Relaxed structures from a DFT study of interstitial H near the interface of Al2O3 on GaN(0001)

They can include metastable forms and reference structures, such as a clean host or a free molecule. Learned potentials proposed many of the starting structures, and made any amorphous part.

A periodic cell (Al52Ga75H5N75O79, charge +1), relaxed in HSE06:
286
Lattice="11.4785 0 0 -0.4415 11.47 0 -0.3313 -0.3754 23.6772" pbc="T T T"
N 0.789 10.09 0.035
N 8.731 2.464 0.111
N 2.523 4.009 0.074
N 10.938 4.79 0.114
N 6.536 0.177 0.23
N 0.33 1.691 0.193
N 7.852 5.496 0.207
N 4.757 6.27 0.162
N 6.963 8.551 0.173
N 3.905 9.365 0.182
N 1.678 7.063 0.252
N 10.037 7.828 0.3
N 9.148 10.886 0.276
Ga 5.153 1.489 0.672
Ga 2.153 2.197 0.705
Ga 7.338 3.7 0.748
Ga 2.543 10.63 0.743
Ga 10.472 3.009 0.778
Ga 4.305 4.474 0.754
Ga 1.219 5.242 0.799
Ga 6.523 6.776 0.845
Ga 3.474 7.576 0.819
Ga 0.342 8.363 0.84
Ga 5.661 9.838 0.837
Ga 10.961 11.34 0.799
Ga 8.299 0.728 0.855
Ga 9.612 6.013 0.871
Ga 8.687 9.089 0.904
N 5.183 1.449 2.659
N 2.111 2.205 2.671
N 10.499 2.977 2.724
N 7.391 3.722 2.711
N 4.306 4.495 2.712
N 1.224 5.265 2.739
N 2.54 10.625 2.703
N 10.951 11.377 2.737
N 8.288 0.694 2.777
N 9.619 6.019 2.792
N 6.522 6.795 2.773
N 3.435 7.565 2.752
N 0.351 8.334 2.769
N 8.722 9.093 2.818
N 5.647 9.86 2.766
Ga 3.43 0.938 3.344
Ga 6.505 0.192 3.373
Ga 0.353 1.699 3.362
Ga 8.731 2.479 3.391
Ga 5.628 3.215 3.353
Ga 2.546 3.979 3.363
Ga 10.949 4.746 3.409
Ga 7.839 5.5 3.385
Ga 4.75 6.275 3.38
Ga 1.67 7.046 3.397
Ga 10.062 7.813 3.415
Ga 6.955 8.581 3.429
Ga 3.866 9.36 3.377
Ga 0.796 10.117 3.405
Ga 9.18 10.888 3.408
N 6.518 0.184 5.317
N 3.424 0.937 5.299
N 0.348 1.693 5.316
N 8.742 2.47 5.336
N 5.64 3.225 5.303
N 2.54 3.985 5.318
N 7.849 5.517 5.326
N 4.755 6.29 5.323
N 1.664 7.043 5.342
N 3.866 9.357 5.323
N 0.785 10.107 5.344
N 9.186 10.883 5.349
N 10.946 4.747 5.352
N 10.064 7.811 5.354
N 6.967 8.592 5.361
Ga 4.312 4.499 5.936
Ga -0.086 -0.083 5.997
Ga 8.289 0.68 5.969
Ga 5.184 1.447 5.955
Ga 2.105 2.201 5.974
Ga 10.512 2.96 5.989
Ga 7.406 3.736 5.96
Ga 1.228 5.261 5.995
Ga 9.613 6.024 5.976
Ga 6.529 6.797 5.96
Ga 3.43 7.57 5.959
Ga 0.348 8.324 5.994
Ga 8.747 9.096 5.986
Ga 5.632 9.873 5.965
Ga 2.545 10.631 5.976
N -0.071 -0.094 7.949
N 8.296 0.67 7.916
N 5.176 1.45 7.897
N 2.098 2.2 7.933
N 10.522 2.951 7.944
N 7.415 3.739 7.904
N 4.314 4.511 7.875
N 9.61 6.021 7.921
N 6.542 6.814 7.899
N 3.429 7.575 7.904
N 0.351 8.315 7.943
N 8.768 9.093 7.93
N 5.633 9.882 7.907
N 2.535 10.63 7.922
N 1.221 5.26 7.962
Ga 8.739 2.454 8.54
Ga 5.636 3.234 8.505
Ga 2.573 3.976 8.543
Ga 4.77 6.3 8.49
Ga 6.98 8.617 8.514
Ga 3.865 9.367 8.54
Ga 6.515 0.203 8.553
Ga 3.423 0.932 8.582
Ga 0.353 1.67 8.63
Ga 10.908 4.748 8.579
Ga 7.845 5.527 8.558
Ga 1.68 7.057 8.575
Ga 10.069 7.789 8.584
Ga 0.793 10.086 8.613
Ga 9.198 10.883 8.579
N 5.635 3.256 10.429
N 4.786 6.32 10.412
N 6.995 8.667 10.444
N 6.495 0.249 10.496
N 3.4 0.93 10.536
N 8.743 2.459 10.474
N 2.605 3.975 10.503
N 7.818 5.534 10.518
N 10.075 7.755 10.537
N 3.857 9.38 10.48
N 9.223 10.891 10.525
N 0.349 1.64 10.627
N 10.88 4.746 10.552
N 1.704 7.032 10.556
N 0.807 10.023 10.578
Ga 7.395 3.721 11.049
Ga 1.23 5.218 10.991
Ga 5.639 9.924 11.049
Ga 10.475 2.931 11.135
Ga 4.381 4.556 11.065
Ga 6.517 6.871 11.063
Ga 3.497 7.59 11.077
Ga 8.78 9.113 11.081
Ga 8.285 0.677 11.166
Ga 5.155 1.519 11.153
Ga 2.126 2.217 11.204
Ga 0.345 8.24 11.241
Ga 2.543 10.619 11.206
Ga 9.539 6.021 11.262
Ga -0.505 11.276 11.292
H 8.327 0.65 12.707
O 1.117 5.034 12.822
O 6.598 7.389 12.829
O 4.823 1.906 12.931
O 7.319 3.374 12.874
O 4.77 4.766 12.917
O 3.902 7.511 12.877
O 9.09 8.972 12.912
O 5.354 9.997 12.867
O 1.827 2.46 13.051
O 10.39 3.01 13.076
O 9.036 6.135 13.129
O -0.235 10.725 13.095
O 2.57 10.852 13.095
O 0.24 7.865 13.155
Al 8.16 7.68 13.644
Al 5.602 3.288 13.727
Al 0.501 3.604 13.77
Al 5.311 8.386 13.79
Al 8.723 2.897 13.88
Al 4.048 6.076 13.899
Al 0.856 6.387 13.913
Al 4.188 10.896 13.913
Al 10.586 9.217 14.047
Al 1.141 11.152 14.305
Al 2.807 2.403 14.539
O 2.445 6.204 14.742
O 8.655 1.331 14.759
O -0.282 5.236 14.785
O 6.982 8.617 14.844
Al 9.348 5.731 14.896
O 5.522 0.466 15.015
O 4.102 3.568 14.982
O 4.265 9.423 14.955
O 5.093 6.861 15.057
O 9.656 7.628 15.082
O 0.418 0.792 15.187
O 3.02 0.763 15.241
O 6.649 2.967 15.218
O 8.974 4.013 15.188
O 0.73 9.641 15.228
O 9.459 10.248 15.213
Al 10.146 0.504 15.368
O 1.324 3.172 15.37
Al 7.017 1.167 15.583
O 7.541 5.939 15.682
Al 7.975 9.639 15.922
Al 6.515 7.325 16.108
Al 7.455 4.216 16.273
Al 4.492 0.838 16.491
Al 2.446 6.497 16.486
O 7.255 11.083 16.542
Al 0.612 1.972 16.641
Al -0.1 5.031 16.568
Al 4.082 9.167 16.638
Al 4.313 3.942 16.694
O 2.6 8.222 16.845
O 10.323 1.435 16.853
O 9.788 5.825 16.901
O 0.78 6.463 16.884
Al 1.002 9.12 16.877
Al 9.65 7.622 16.965
O 7.997 8.28 17.072
O 6.145 1.422 17.206
O 3.807 2.361 17.288
O 5.89 4.485 17.323
O 5.339 8.069 17.34
O 3.233 5.209 17.408
O 10.798 8.897 17.421
O -0.034 3.552 17.516
O 3.974 10.751 17.457
O 8.493 3.835 17.81
Al 9.549 2.455 18.03
Al 7.143 0.337 18.062
O 1.499 1.424 18.153
O 1.555 9.865 18.477
Al 9.157 5.391 18.567
O 8.483 1.171 18.749
Al 3.257 2.317 18.958
O 9.72 7.209 18.963
Al 5.047 7.702 19.042
Al 5.816 4.667 19.104
Al 10.293 9.319 19.088
Al 1.529 -0.015 19.219
O 5.915 10.741 19.235
O 7.461 5.557 19.332
O -0.636 11.036 19.303
Al 0.297 3.465 19.384
O 2.12 3.69 19.356
Al 2.911 5.326 19.365
O 4.63 6.035 19.4
O 3.742 8.823 19.434
O 8.694 10.1 19.362
Al 4.087 10.659 19.351
O 10.531 2.209 19.522
O 10.702 4.961 19.459
O 1.668 6.652 19.469
O 3.391 0.608 19.598
H 7.317 6.486 19.628
Al 9.847 0.501 19.68
O 4.798 3.311 19.673
Al 1.933 8.458 19.652
Al -0.195 6.674 19.814
Al 7.128 9.638 19.843
O 6.534 8.017 19.901
O 0.104 8.512 20.08
O 1.576 -0.28 21.136
O 6.717 2.094 21.329
O 0.525 3.639 21.313
O 3.082 5.125 21.297
O 3.975 10.63 21.319
O 9.288 0.62 21.41
O 3.405 2.291 21.541
Al 5.232 2.95 21.536
O 5.894 4.822 21.499
O 2.035 8.657 21.468
O 8.888 3.916 21.587
O 10.771 6.328 21.552
O 7.243 9.707 21.615
Al 3.161 0.46 21.677
O 7.997 6.855 21.745
O 4.841 7.655 21.731
O 10.013 9.245 21.752
Al 0.471 9.593 21.77
Al 8.318 2.125 21.904
Al 2.233 3.648 21.863
Al 10.59 4.535 21.902
Al 6.623 8.055 21.94
Al 7.591 5.107 22.035
Al 4.5 5.904 21.979
Al 3.659 9.015 22.006
Al 8.752 10.463 22.136
Al 9.623 7.519 22.157
H 6.232 -0.231 22.888
H -0.021 1.298 22.851
H 1.342 6.719 22.911
N 3.089 0.517 23.648
N 5.262 2.881 23.645

A periodic cell (Al52Ga75H5N75O79, net moment 1 μB), relaxed in HSE06:
286
Lattice="11.4785 0 0 -0.4415 11.47 0 -0.3313 -0.3754 23.6772" pbc="T T T"
N 0.79 10.092 0.036
N 8.738 2.459 0.12
N 2.522 4.011 0.077
N 10.953 4.79 0.129
N 7.858 5.5 0.053
N 6.536 0.176 0.237
N 0.333 1.693 0.196
N 4.742 6.272 0.176
N 6.959 8.558 0.154
N 3.901 9.37 0.186
N 1.68 7.068 0.256
N 10.041 7.835 0.29
N 9.153 10.893 0.28
Ga 5.156 1.487 0.675
Ga 2.156 2.2 0.701
Ga 7.35 3.739 0.68
Ga 2.541 10.632 0.74
Ga 10.473 3.013 0.774
Ga 4.307 4.474 0.752
Ga 1.223 5.248 0.803
Ga 9.575 6.008 0.807
Ga 6.55 6.756 0.776
Ga 3.476 7.58 0.821
Ga 0.338 8.362 0.833
Ga 5.664 9.832 0.827
Ga 10.963 11.342 0.797
Ga 8.298 0.733 0.853
Ga 8.682 9.088 0.883
N 5.183 1.448 2.665
N 2.111 2.208 2.672
N 10.501 2.978 2.724
N 7.394 3.734 2.678
N 4.304 4.496 2.714
N 1.226 5.269 2.745
N 6.528 6.793 2.734
N 2.538 10.628 2.706
N 10.952 11.38 2.739
N 8.287 0.696 2.779
N 9.611 6.021 2.755
N 3.434 7.57 2.757
N 0.351 8.336 2.767
N 8.721 9.096 2.805
N 5.646 9.86 2.763
Ga 3.43 0.942 3.341
Ga 5.637 3.221 3.333
Ga 6.506 0.191 3.367
Ga 0.352 1.703 3.358
Ga 8.725 2.49 3.371
Ga 2.547 3.982 3.361
Ga 10.941 4.755 3.388
Ga 7.838 5.504 3.361
Ga 4.76 6.279 3.358
Ga 1.67 7.05 3.394
Ga 10.056 7.809 3.39
Ga 6.955 8.574 3.405
Ga 3.866 9.364 3.372
Ga 0.794 10.118 3.4
Ga 9.178 10.889 3.398
N 6.517 0.186 5.316
N 3.423 0.94 5.301
N 0.347 1.697 5.316
N 8.739 2.474 5.326
N 5.642 3.229 5.293
N 2.539 3.987 5.319
N 10.942 4.753 5.34
N 7.848 5.521 5.312
N 4.758 6.294 5.311
N 1.663 7.046 5.341
N 10.062 7.812 5.339
N 6.966 8.592 5.346
N 3.865 9.361 5.322
N 0.783 10.11 5.344
N 9.184 10.885 5.345
Ga 5.185 1.452 5.946
Ga 7.405 3.742 5.95
Ga 4.314 4.504 5.925
Ga 6.529 6.799 5.949
Ga 11.391 -0.08 5.991
Ga 8.288 0.685 5.96
Ga 2.103 2.205 5.973
Ga 10.509 2.967 5.977
Ga 1.224 5.264 5.987
Ga 9.61 6.028 5.964
Ga 3.431 7.571 5.95
Ga 0.344 8.325 5.986
Ga 8.745 9.096 5.973
Ga 5.633 9.874 5.957
Ga 2.544 10.633 5.973
N -0.074 -0.091 7.946
N 8.294 0.674 7.912
N 5.175 1.455 7.893
N 2.096 2.205 7.933
N 10.52 2.956 7.937
N 7.413 3.744 7.898
N 4.312 4.516 7.868
N 9.608 6.025 7.914
N 6.541 6.818 7.893
N 3.427 7.578 7.899
N 0.348 8.317 7.939
N 8.765 9.095 7.922
N 5.632 9.885 7.903
N 2.533 10.633 7.921
N 1.218 5.264 7.957
Ga 6.512 0.207 8.549
Ga 8.738 2.458 8.534
Ga 5.634 3.239 8.499
Ga 2.571 3.983 8.54
Ga 4.769 6.304 8.486
Ga 6.978 8.621 8.511
Ga 3.864 9.368 8.536
Ga 3.422 0.936 8.579
Ga 0.349 1.674 8.626
Ga 10.905 4.752 8.575
Ga 7.843 5.533 8.553
Ga 1.678 7.06 8.572
Ga 10.066 7.793 8.58
Ga 0.791 10.088 8.61
Ga 9.195 10.884 8.574
N 5.632 3.263 10.425
N 4.784 6.325 10.41
N 6.99 8.673 10.443
N 6.489 0.255 10.496
N 3.399 0.933 10.534
N 8.742 2.463 10.47
N 2.601 3.983 10.501
N 10.877 4.75 10.548
N 7.816 5.54 10.514
N 10.072 7.76 10.534
N 3.854 9.382 10.476
N 9.22 10.892 10.521
N 0.346 1.642 10.623
N 1.701 7.035 10.556
N 0.805 10.024 10.574
Ga 7.392 3.726 11.043
Ga 1.224 5.223 10.999
Ga 10.475 2.936 11.138
Ga 4.378 4.563 11.068
Ga 6.514 6.878 11.065
Ga 3.493 7.594 11.08
Ga 8.775 9.115 11.086
Ga 5.633 9.929 11.055
Ga 8.283 0.68 11.162
Ga 5.15 1.528 11.157
Ga 2.124 2.221 11.2
Ga 0.341 8.242 11.247
Ga 2.54 10.621 11.204
Ga 9.536 6.028 11.265
Ga -0.508 11.276 11.291
H 8.322 0.645 12.701
O 1.097 5.04 12.831
O 6.591 7.396 12.828
O 4.804 1.938 12.93
O 7.316 3.38 12.865
O 4.762 4.78 12.918
O 3.894 7.517 12.881
O 9.08 8.968 12.915
O 5.337 10.004 12.871
O 1.838 2.469 13.04
O 10.394 3.014 13.074
O 9.042 6.145 13.125
O -0.24 10.716 13.088
O 2.56 10.847 13.09
O 0.233 7.862 13.157
Al 5.601 3.308 13.736
Al 8.147 7.678 13.658
Al 0.508 3.6 13.783
Al 5.304 8.393 13.802
Al 8.721 2.914 13.878
Al 4.039 6.084 13.911
Al 0.842 6.387 13.933
Al 4.17 10.902 13.931
Al 10.576 9.212 14.06
Al 1.133 11.144 14.305
Al 2.832 2.405 14.527
O 8.655 1.343 14.743
O 2.436 6.207 14.75
O -0.285 5.243 14.821
O 6.971 8.63 14.845
Al 9.345 5.748 14.903
O 5.529 0.481 15.005
O 4.119 3.582 14.996
O 4.257 9.432 14.966
O 5.088 6.873 15.06
O 9.652 7.636 15.093
O 0.42 0.792 15.173
O 3.039 0.755 15.219
O 6.659 2.987 15.212
O 8.975 4.032 15.172
O 0.712 9.634 15.232
O 9.449 10.264 15.2
Al 10.148 0.519 15.36
O 1.35 3.153 15.353
Al 7.021 1.185 15.579
O 7.533 5.957 15.63
Al 7.966 9.662 15.914
Al 6.51 7.331 16.126
Al 7.463 4.237 16.275
Al 4.497 0.849 16.492
Al 2.429 6.5 16.498
O 7.257 11.109 16.539
Al 0.624 1.984 16.634
Al -0.153 5.077 16.624
Al 4.336 3.957 16.722
Al 4.071 9.172 16.653
O 10.328 1.46 16.831
O 2.591 8.226 16.837
O 9.739 5.84 16.947
O 0.754 6.51 16.88
Al 0.978 9.099 16.885
Al 9.625 7.624 17.004
O 7.989 8.314 17.065
O 6.146 1.443 17.194
O 3.809 2.367 17.288
O 5.331 8.081 17.344
O 5.916 4.502 17.36
O 3.23 5.219 17.407
O 10.772 8.908 17.435
O -0.004 3.57 17.505
O 3.972 10.763 17.456
O 8.505 3.833 17.759
Al 9.555 2.468 18.02
Al 7.144 0.369 18.062
O 1.5 1.403 18.124
H 7.298 6.54 18.238
O 1.55 9.858 18.473
O 8.492 1.189 18.744
Al 9.05 5.372 18.678
Al 3.288 2.326 18.974
O 9.696 7.234 18.998
Al 5.067 7.686 19.054
Al 10.265 9.309 19.115
Al 1.524 -0.018 19.206
Al 5.883 4.632 19.186
O 5.901 10.806 19.244
O -0.639 11.028 19.31
Al 0.3 3.483 19.38
O 2.128 3.687 19.353
O 10.695 4.971 19.44
Al 2.925 5.328 19.373
O 4.649 6.016 19.411
O 3.74 8.817 19.422
O 8.676 10.128 19.372
Al 4.082 10.658 19.353
O 10.552 2.21 19.497
O 1.667 6.65 19.456
O 3.384 0.608 19.601
Al 9.853 0.511 19.678
O 4.799 3.28 19.677
O 7.536 5.152 19.74
Al 1.935 8.453 19.65
Al -0.206 6.672 19.815
O 6.483 8.113 19.944
Al 7.103 9.705 19.875
O 0.107 8.508 20.082
O 1.574 -0.279 21.136
O 0.53 3.638 21.308
O 3.043 5.144 21.301
O 3.969 10.626 21.32
O 9.31 0.636 21.411
O 6.727 2.107 21.356
O 2.033 8.655 21.469
O 3.397 2.29 21.551
Al 5.232 2.953 21.563
O 8.96 3.859 21.605
O 5.794 4.779 21.553
O 10.771 6.321 21.555
O 7.233 9.763 21.643
Al 3.157 0.46 21.674
Al 7.592 5.123 21.686
O 8.008 6.919 21.728
O 4.822 7.646 21.748
O 10.02 9.262 21.744
Al 0.47 9.595 21.764
Al 8.34 2.139 21.911
Al 2.23 3.651 21.862
Al 10.602 4.525 21.924
Al 6.623 8.073 21.894
Al 4.47 5.902 21.992
Al 3.656 9.009 22.007
Al 9.617 7.527 22.142
Al 8.76 10.48 22.138
H 6.241 -0.23 22.896
H -0.021 1.298 22.854
H 1.346 6.719 22.916
N 3.089 0.516 23.651
N 5.254 2.869 23.659

A periodic cell (Al52Ga75H5N75O79, charge -1), relaxed in HSE06:
286
Lattice="11.4785 0 0 -0.4415 11.47 0 -0.3313 -0.3754 23.6772" pbc="T T T"
N 5.57 3.233 0.006
N 0.778 10.088 0.037
N 8.722 2.452 0.134
N 2.507 4.012 0.055
N 10.94 4.792 0.144
N 7.843 5.493 0.075
N 6.523 0.17 0.247
N 0.32 1.692 0.197
N 4.72 6.274 0.208
N 6.947 8.554 0.164
N 3.889 9.368 0.188
N 1.666 7.068 0.262
N 10.025 7.832 0.299
N 9.143 10.895 0.279
Ga 5.142 1.481 0.678
Ga 2.146 2.204 0.688
Ga 7.331 3.733 0.689
Ga 2.529 10.631 0.734
Ga 10.457 3.012 0.776
Ga 4.291 4.465 0.751
Ga 1.215 5.244 0.798
Ga 9.557 6.005 0.815
Ga 6.538 6.75 0.782
Ga 3.459 7.585 0.832
Ga 0.322 8.36 0.832
Ga 5.651 9.826 0.83
Ga 10.953 11.339 0.794
Ga 8.285 0.726 0.858
Ga 8.669 9.09 0.883
N 5.174 1.439 2.675
N 2.103 2.206 2.668
N 10.492 2.974 2.729
N 7.385 3.728 2.692
N 4.293 4.49 2.721
N 1.22 5.265 2.745
N 6.519 6.788 2.745
N 2.529 10.624 2.707
N 10.944 11.375 2.74
N 8.278 0.69 2.787
N 9.602 6.017 2.766
N 3.423 7.569 2.769
N 0.342 8.332 2.771
N 8.713 9.094 2.809
N 5.637 9.855 2.769
Ga 3.42 0.937 3.341
Ga 5.627 3.215 3.335
Ga 6.498 0.184 3.373
Ga 0.346 1.698 3.356
Ga 8.717 2.483 3.376
Ga 2.538 3.977 3.363
Ga 10.934 4.751 3.389
Ga 7.829 5.499 3.367
Ga 4.75 6.274 3.359
Ga 1.66 7.046 3.397
Ga 10.047 7.806 3.393
Ga 6.947 8.569 3.409
Ga 3.858 9.362 3.377
Ga 0.786 10.113 3.4
Ga 9.171 10.884 3.401
N 6.514 0.179 5.323
N 3.418 0.934 5.304
N 0.344 1.689 5.316
N 8.736 2.466 5.332
N 5.637 3.222 5.298
N 2.534 3.981 5.323
N 10.939 4.747 5.343
N 7.843 5.515 5.32
N 4.753 6.289 5.315
N 1.659 7.041 5.345
N 10.058 7.807 5.344
N 3.862 9.356 5.328
N 0.779 10.104 5.346
N 9.181 10.878 5.348
N 6.962 8.586 5.351
Ga 5.181 1.445 5.949
Ga 4.311 4.499 5.928
Ga 11.386 -0.087 5.995
Ga 8.286 0.677 5.967
Ga 2.099 2.198 5.976
Ga 10.506 2.96 5.978
Ga 7.402 3.735 5.955
Ga 1.221 5.259 5.99
Ga 9.607 6.022 5.969
Ga 6.525 6.794 5.955
Ga 3.428 7.565 5.955
Ga 0.34 8.319 5.99
Ga 8.74 9.09 5.98
Ga 5.63 9.867 5.965
Ga 2.54 10.627 5.976
N -0.076 -0.101 7.949
N 8.296 0.664 7.918
N 5.176 1.448 7.895
N 2.096 2.196 7.935
N 10.521 2.948 7.935
N 7.416 3.737 7.903
N 4.315 4.511 7.871
N 9.611 6.019 7.916
N 6.541 6.812 7.898
N 3.43 7.571 7.902
N 0.35 8.309 7.941
N 8.763 9.087 7.926
N 5.633 9.877 7.909
N 2.534 10.623 7.923
N 1.221 5.258 7.958
Ga 8.742 2.448 8.54
Ga 5.635 3.232 8.504
Ga 2.574 3.976 8.542
Ga 4.77 6.298 8.498
Ga 6.978 8.613 8.527
Ga 3.866 9.36 8.547
Ga 6.513 0.198 8.557
Ga 3.423 0.926 8.58
Ga 0.347 1.664 8.629
Ga 10.909 4.745 8.578
Ga 7.846 5.528 8.56
Ga 1.683 7.054 8.581
Ga 10.068 7.788 8.589
Ga 0.791 10.08 8.616
Ga 9.195 10.871 8.59
N 5.637 3.255 10.426
N 4.789 6.317 10.42
N 6.492 0.247 10.5
N 3.403 0.92 10.529
N 8.753 2.451 10.472
N 2.611 3.974 10.499
N 10.889 4.74 10.544
N 7.826 5.535 10.517
N 10.079 7.756 10.533
N 6.99 8.664 10.456
N 3.86 9.373 10.483
N 9.221 10.873 10.535
N 0.346 1.628 10.619
N 1.716 7.027 10.56
N 0.808 10.015 10.574
Ga 7.404 3.719 11.038
Ga 1.235 5.215 11.003
Ga 10.485 2.929 11.149
Ga 4.385 4.555 11.079
Ga 6.521 6.868 11.086
Ga 3.508 7.589 11.108
Ga 8.773 9.095 11.123
Ga 5.636 9.923 11.078
Ga 8.287 0.67 11.173
Ga 5.151 1.519 11.156
Ga 2.125 2.208 11.185
Ga 2.543 10.608 11.21
Ga 9.555 6.023 11.27
Ga 0.349 8.232 11.253
Ga -0.505 11.26 11.306
H 8.318 0.624 12.711
O 7.328 3.362 12.849
O 1.113 5.03 12.829
O 6.589 7.368 12.848
O 4.786 1.94 12.924
O 4.795 4.783 12.924
O 3.932 7.528 12.904
O 9.055 8.918 12.939
O 5.341 10.019 12.886
O 1.844 2.448 13.013
O 10.415 3.015 13.079
O 9.113 6.129 13.109
O 0.26 7.843 13.141
O -0.239 10.693 13.098
O 2.557 10.821 13.084
Al 5.615 3.3 13.733
Al 8.129 7.604 13.724
Al 0.538 3.595 13.793
Al 8.731 2.931 13.889
Al 4.11 6.1 13.932
Al 0.886 6.386 13.933
Al 5.344 8.411 13.854
Al 4.16 10.925 13.951
Al 10.559 9.181 14.078
Al 1.131 11.091 14.331
Al 2.867 2.351 14.475
O 8.677 1.356 14.738
O 2.485 6.19 14.732
O -0.213 5.243 14.851
Al 9.426 5.753 14.89
O 6.967 8.642 14.857
O 5.561 0.508 14.999
O 4.137 3.532 14.974
O 4.277 9.458 14.979
O 5.11 6.87 15.139
O 9.71 7.668 15.072
O 3.091 0.701 15.18
O 0.456 0.756 15.229
O 6.704 3.014 15.183
O 9.013 4.053 15.164
O 0.722 9.566 15.228
O 9.453 10.305 15.183
O 1.406 3.106 15.32
Al 10.173 0.552 15.381
O 7.6 6.033 15.401
Al 7.043 1.223 15.584
Al 7.954 9.721 15.867
Al 7.471 4.325 16.218
Al 6.62 7.302 16.259
Al 4.519 0.854 16.492
Al 2.501 6.531 16.465
O 7.266 11.159 16.535
Al 0.656 2.036 16.648
Al 4.293 3.937 16.692
Al -0.107 5.199 16.674
Al 4.132 9.193 16.665
O 10.338 1.59 16.805
O 0.788 6.699 16.783
O 2.683 8.229 16.847
O 9.769 5.905 16.907
Al 0.985 8.948 16.87
Al 9.619 7.683 16.975
O 8.032 8.426 17.038
O 6.146 1.474 17.195
O 3.784 2.352 17.278
O 5.873 4.484 17.273
O 3.179 5.196 17.392
O 5.389 8.14 17.38
O 10.772 8.939 17.434
O 0.149 3.678 17.494
O 3.999 10.78 17.47
O 8.463 3.882 17.713
H 7.403 6.296 17.797
Al 9.485 2.514 18.02
Al 7.129 0.383 18.063
O 1.519 1.405 18.134
O 1.555 9.815 18.464
Al 8.814 5.52 18.598
O 8.482 1.205 18.739
Al 3.247 2.314 18.961
O 9.658 7.322 19.006
Al 5.886 4.636 19.091
Al 5.091 7.683 19.058
Al 10.241 9.306 19.107
Al 1.524 -0.049 19.177
O 5.902 10.821 19.258
O -0.645 11.041 19.29
Al 0.258 3.567 19.363
O 2.12 3.689 19.407
O 10.615 5.029 19.38
Al 2.918 5.334 19.371
O 4.645 6.012 19.372
O 1.63 6.643 19.428
O 8.672 10.163 19.411
Al 4.083 10.65 19.363
O 10.539 2.257 19.452
O 3.749 8.807 19.455
O 3.382 0.597 19.609
Al 9.86 0.54 19.669
O 4.792 3.297 19.654
Al 1.928 8.439 19.654
O 7.474 5.062 19.822
Al -0.274 6.684 19.811
Al 7.098 9.714 19.889
O 6.483 8.123 19.976
O 0.094 8.52 20.099
O 1.568 -0.297 21.13
O 0.493 3.679 21.297
O 3.02 5.178 21.304
O 3.964 10.624 21.333
O 9.318 0.655 21.412
O 6.707 2.097 21.377
O 3.388 2.296 21.546
Al 5.217 2.967 21.536
O 2.024 8.633 21.478
O 8.947 3.841 21.646
O 5.743 4.763 21.645
O 10.742 6.323 21.561
Al 3.147 0.459 21.659
Al 7.55 5.092 21.675
O 7.985 6.9 21.746
O 7.221 9.77 21.662
Al 2.209 3.665 21.816
O 4.814 7.635 21.767
O 10.004 9.257 21.763
Al 0.458 9.578 21.753
Al 8.323 2.138 21.923
Al 10.568 4.535 21.937
Al 6.613 8.068 21.896
Al 4.447 5.9 22.027
Al 3.649 9 22
Al 9.588 7.523 22.148
Al 8.755 10.489 22.128
H 6.229 -0.236 22.905
H -0.041 1.297 22.856
H 1.339 6.722 22.921
N 3.075 0.515 23.649
